Relaxed structures: P63/mmc Cr2AlC(0001) on P41212 SiO2(101)

6 cells of Cr2AlC(0001) on 1 of SiO2(101), with [1-100] along [010]; the film is strained by +1.3% and −0.2% in the plane and −0.5% along its normal. The learned potential PET-MAD placed the film on the substrate, for up to three pairs of terminations. DFT then relaxed up to 6 Å on each side of the interface, with the rest of the substrate held and the rest of the film rigid, and the same atoms of each slab alone.

The interface (12 Al, 12 C, 24 Cr, 40 O and 20 Si atoms), relaxed in r2SCAN+rVV10:
108
Lattice="4.9536 0 0 0 8.4577 0 0 0 44.8" pbc="T T F"
O 3.907 5.023 6.655
O 3.921 7.579 7.809
Si 4.208 5.911 7.871
O 0.823 5.942 8.411
O 2.117 0.856 8.621
O 4.556 1.629 8.621
Si 1.109 2.041 8.728
Si 3.637 0.254 8.857
O 1.571 3.469 9.073
O 3.326 5.465 9.232
Si 1.78 5.123 9.365
O 3.789 8.297 10.399
O 1.321 5.317 10.89
Si 3.987 0.318 11.937
O 3.653 1.9 11.939
O 0.569 0.077 12.368
Si 0.964 4.868 12.379
O 4.385 4.381 12.472
O 1.908 3.646 12.845
Si 3.441 3.158 12.938
O 3.046 7.95 12.949
O 1.174 6.131 13.358
Si 1.513 7.708 13.383
O 3.779 2.687 14.443
O 1.302 8.242 14.889
Si 3.989 3.22 15.95
O 3.651 4.797 15.974
O 0.569 2.978 16.383
Si 0.964 7.77 16.394
O 4.385 7.282 16.487
O 1.908 6.547 16.86
O 3.046 2.393 16.964
Si 3.441 6.06 16.953
O 1.174 0.575 17.373
Si 1.513 2.152 17.398
O 3.779 5.588 18.459
O 1.302 2.685 18.904
Si 3.989 6.121 19.965
O 3.651 7.698 19.989
Si 0.964 2.213 20.409
O 0.569 5.88 20.398
O 4.385 1.726 20.502
O 1.908 0.991 20.875
Si 3.441 0.503 20.968
O 3.046 5.295 20.979
O 1.182 3.466 21.374
Si 1.507 5.037 21.429
O 3.855 0.117 22.462
O 1.236 5.418 22.986
O 1.078 8.192 23.797
Si 4.57 0.465 23.859
O 4.683 2.009 24.27
O 2.885 3.837 24.287
Si 1.641 4.833 24.45
O 3.584 8.208 24.931
Si 2.044 7.764 25.016
Si 3.998 3.133 25.332
O 0.369 4.275 25.32
O 2.141 6.153 25.322
O 1.359 0.024 26.297
Cr 0.48 4.325 27.503
Cr 0.557 1.422 27.647
Cr 3.069 2.909 27.567
Cr 2.916 5.809 27.557
Cr 2.87 0.111 27.725
Cr 0.551 7.274 27.721
C 1.35 2.936 28.504
C 3.799 4.359 28.543
C 3.831 1.526 28.623
C 1.298 5.74 28.558
C 3.802 7.161 28.615
C 1.332 0.132 28.862
Cr 2.137 4.343 29.626
Cr 4.615 5.726 29.645
Cr 2.171 1.592 29.735
Cr 4.661 2.959 29.654
Cr 4.604 0.123 29.76
Cr 2.172 7.109 29.752
Al 2.969 0.123 31.806
Al 0.505 1.554 31.788
Al 3.007 2.962 31.779
Al 0.529 4.351 31.762
Al 3 5.73 31.785
Al 0.492 7.143 31.793
Cr 4.628 0.12 33.855
Cr 2.151 1.529 33.855
Cr 4.628 2.939 33.855
Cr 2.151 4.349 33.855
Cr 4.628 5.758 33.855
Cr 2.151 7.168 33.855
C 1.323 0.12 34.93
C 3.8 1.53 34.93
C 1.323 2.94 34.93
C 3.8 4.349 34.93
C 1.323 5.759 34.93
C 3.8 7.169 34.93
Cr 2.971 0.12 35.982
Cr 0.495 1.53 35.982
Cr 2.971 2.939 35.982
Cr 0.495 4.349 35.982
Cr 2.971 5.758 35.982
Cr 0.495 7.168 35.982
Al 4.615 0.124 38.151
Al 2.139 1.534 38.151
Al 4.615 2.943 38.151
Al 2.139 4.353 38.151
Al 4.615 5.763 38.151
Al 2.139 7.172 38.151

The strained slab of P63/mmc Cr2AlC(0001) alone (12 Al, 12 C and 24 Cr atoms), relaxed in r2SCAN+rVV10:
48
Lattice="4.9536 0 0 0 8.4577 0 0 0 24" pbc="T T F"
Cr 2.946 0.127 6.757
Cr 0.469 1.537 6.757
Cr 2.946 2.946 6.757
Cr 0.469 4.356 6.757
Cr 2.946 5.765 6.757
Cr 0.469 7.176 6.757
C 1.297 0.127 7.751
C 3.774 1.537 7.751
C 1.297 2.946 7.751
C 3.774 4.356 7.751
C 1.297 5.766 7.75
C 3.774 7.175 7.751
Cr 4.6 0.127 8.834
Cr 2.123 1.536 8.833
Cr 4.6 2.946 8.833
Cr 2.123 4.356 8.833
Cr 4.6 5.765 8.833
Cr 2.123 7.175 8.833
Al 2.956 0.125 10.918
Al 0.479 1.535 10.918
Al 2.956 2.945 10.918
Al 0.479 4.354 10.918
Al 2.956 5.764 10.918
Al 0.479 7.173 10.918
Cr 4.599 0.123 12.991
Cr 2.122 1.533 12.991
Cr 4.599 2.942 12.991
Cr 2.122 4.352 12.991
Cr 4.599 5.762 12.991
Cr 2.122 7.171 12.991
C 1.294 0.124 14.067
C 3.771 1.534 14.067
C 1.294 2.943 14.067
C 3.771 4.353 14.067
C 1.294 5.763 14.067
C 3.771 7.172 14.067
Cr 2.943 0.123 15.119
Cr 0.466 1.533 15.119
Cr 2.943 2.943 15.119
Cr 0.466 4.352 15.119
Cr 2.943 5.762 15.119
Cr 0.466 7.171 15.119
Al 4.587 0.128 17.288
Al 2.11 1.537 17.288
Al 4.587 2.947 17.288
Al 2.11 4.356 17.288
Al 4.587 5.766 17.288
Al 2.11 7.176 17.288

The interface (12 Al, 12 C, 24 Cr, 40 O and 20 Si atoms), relaxed in r2SCAN+rVV10:
108
Lattice="4.9536 0 0 0 8.4577 0 0 0 46.08" pbc="T T F"
O 3.907 5.023 7.112
Si 4.208 5.911 8.328
O 3.921 7.579 8.266
O 0.823 5.942 8.868
O 2.117 0.856 9.078
O 4.556 1.629 9.078
Si 1.109 2.041 9.185
Si 3.637 0.254 9.313
O 1.571 3.469 9.53
O 3.326 5.465 9.689
Si 1.78 5.123 9.822
O 3.789 8.297 10.856
O 1.321 5.317 11.347
Si 3.987 0.318 12.394
O 3.653 1.9 12.396
O 0.569 0.077 12.825
Si 0.964 4.868 12.836
O 4.385 4.381 12.929
O 1.908 3.646 13.302
Si 3.441 3.158 13.395
O 3.046 7.95 13.406
O 1.174 6.131 13.815
Si 1.513 7.708 13.839
O 3.779 2.687 14.9
O 1.302 8.242 15.346
Si 3.989 3.22 16.407
O 3.651 4.797 16.431
O 0.569 2.978 16.84
O 4.385 7.282 16.944
Si 0.964 7.77 16.851
O 1.908 6.547 17.317
O 3.046 2.393 17.421
Si 3.441 6.06 17.41
O 1.174 0.575 17.83
Si 1.513 2.152 17.855
O 3.779 5.588 18.915
O 1.302 2.685 19.361
Si 3.989 6.121 20.422
O 3.651 7.698 20.446
Si 0.964 2.213 20.866
O 0.569 5.88 20.855
O 4.385 1.726 20.959
O 1.908 0.991 21.332
Si 3.441 0.503 21.425
O 3.046 5.295 21.436
O 1.182 3.467 21.84
Si 1.507 5.044 21.875
O 3.839 0.084 22.924
O 1.227 5.515 23.389
Si 4.17 0.505 24.441
O 0.78 0.202 24.744
O 3.846 2.035 24.751
Si 0.996 4.959 24.897
O 4.434 4.509 25.183
O 1.976 3.743 25.264
O 3.269 7.986 25.369
Si 1.717 7.813 25.736
Si 3.478 3.29 25.765
O 1.314 6.264 25.82
O 1.535 8.324 27.301
Al 3.453 2.779 28.314
Al 0.964 1.301 28.531
Al 0.97 4.165 28.579
Al 3.483 5.616 28.555
Al 0.927 6.975 28.587
Al 3.429 8.325 28.584
Cr 2.606 1.341 30.52
Cr 0.121 2.756 30.55
Cr 2.621 4.162 30.552
Cr 0.128 5.569 30.612
Cr 2.604 6.971 30.596
Cr 0.133 8.38 30.583
C 4.255 1.341 31.615
C 1.779 2.748 31.606
C 4.262 4.151 31.641
C 1.787 5.559 31.648
C 1.784 8.397 31.629
C 4.254 6.978 31.662
Cr 0.961 1.347 32.682
Cr 3.43 2.738 32.684
Cr 0.964 4.143 32.698
Cr 3.432 5.56 32.71
Cr 0.957 6.981 32.71
Cr 3.429 8.401 32.695
Al 2.599 1.337 34.765
Al 0.122 2.747 34.765
Al 2.599 4.156 34.765
Al 0.122 5.566 34.765
Al 2.599 6.975 34.765
Al 0.122 8.385 34.765
Cr 0.951 1.342 36.861
Cr 3.428 2.751 36.861
Cr 0.951 4.161 36.861
Cr 3.428 5.57 36.861
Cr 0.951 6.98 36.861
Cr 3.428 8.39 36.861
C 4.259 1.341 37.949
C 1.782 2.75 37.949
C 4.259 4.16 37.949
C 1.782 5.57 37.949
C 4.259 6.979 37.949
C 1.782 8.389 37.949
Cr 2.611 1.339 38.95
Cr 0.134 2.749 38.95
Cr 2.611 4.158 38.95
Cr 0.134 5.568 38.95
Cr 2.611 6.978 38.95
Cr 0.134 8.387 38.95

The strained slab of P63/mmc Cr2AlC(0001) alone (12 Al, 12 C and 24 Cr atoms), relaxed in r2SCAN+rVV10:
48
Lattice="4.9536 0 0 0 8.4577 0 0 0 24" pbc="T T F"
Al 0.938 1.328 6.846
Al 3.415 2.735 6.846
Al 0.938 4.147 6.846
Al 3.415 5.554 6.846
Al 0.938 6.967 6.846
Al 3.415 8.373 6.846
Cr 2.59 1.327 8.909
Cr 0.113 2.736 8.909
Cr 2.59 4.146 8.909
Cr 0.113 5.555 8.909
Cr 2.59 6.965 8.909
Cr 0.113 8.374 8.909
C 4.24 1.327 9.97
C 1.763 2.736 9.97
C 4.24 4.146 9.97
C 1.763 5.555 9.97
C 4.24 6.965 9.97
C 1.763 8.374 9.97
Cr 0.938 1.326 11.033
Cr 3.415 2.737 11.033
Cr 0.938 4.145 11.033
Cr 3.415 5.556 11.033
Cr 0.938 6.964 11.033
Cr 3.415 8.375 11.033
Al 2.579 1.325 13.103
Al 0.102 2.735 13.103
Al 2.579 4.145 13.103
Al 0.102 5.554 13.103
Al 2.579 6.964 13.103
Al 0.102 8.374 13.103
Cr 0.931 1.33 15.199
Cr 3.408 2.74 15.199
Cr 0.931 4.149 15.199
Cr 3.408 5.559 15.199
Cr 0.931 6.969 15.199
Cr 3.408 8.378 15.199
C 4.239 1.329 16.287
C 1.762 2.739 16.287
C 4.239 4.149 16.287
C 1.762 5.558 16.287
C 4.239 6.968 16.287
C 1.762 8.377 16.287
Cr 2.591 1.328 17.288
Cr 0.115 2.737 17.288
Cr 2.591 4.147 17.288
Cr 0.115 5.556 17.288
Cr 2.591 6.966 17.288
Cr 0.115 8.376 17.288
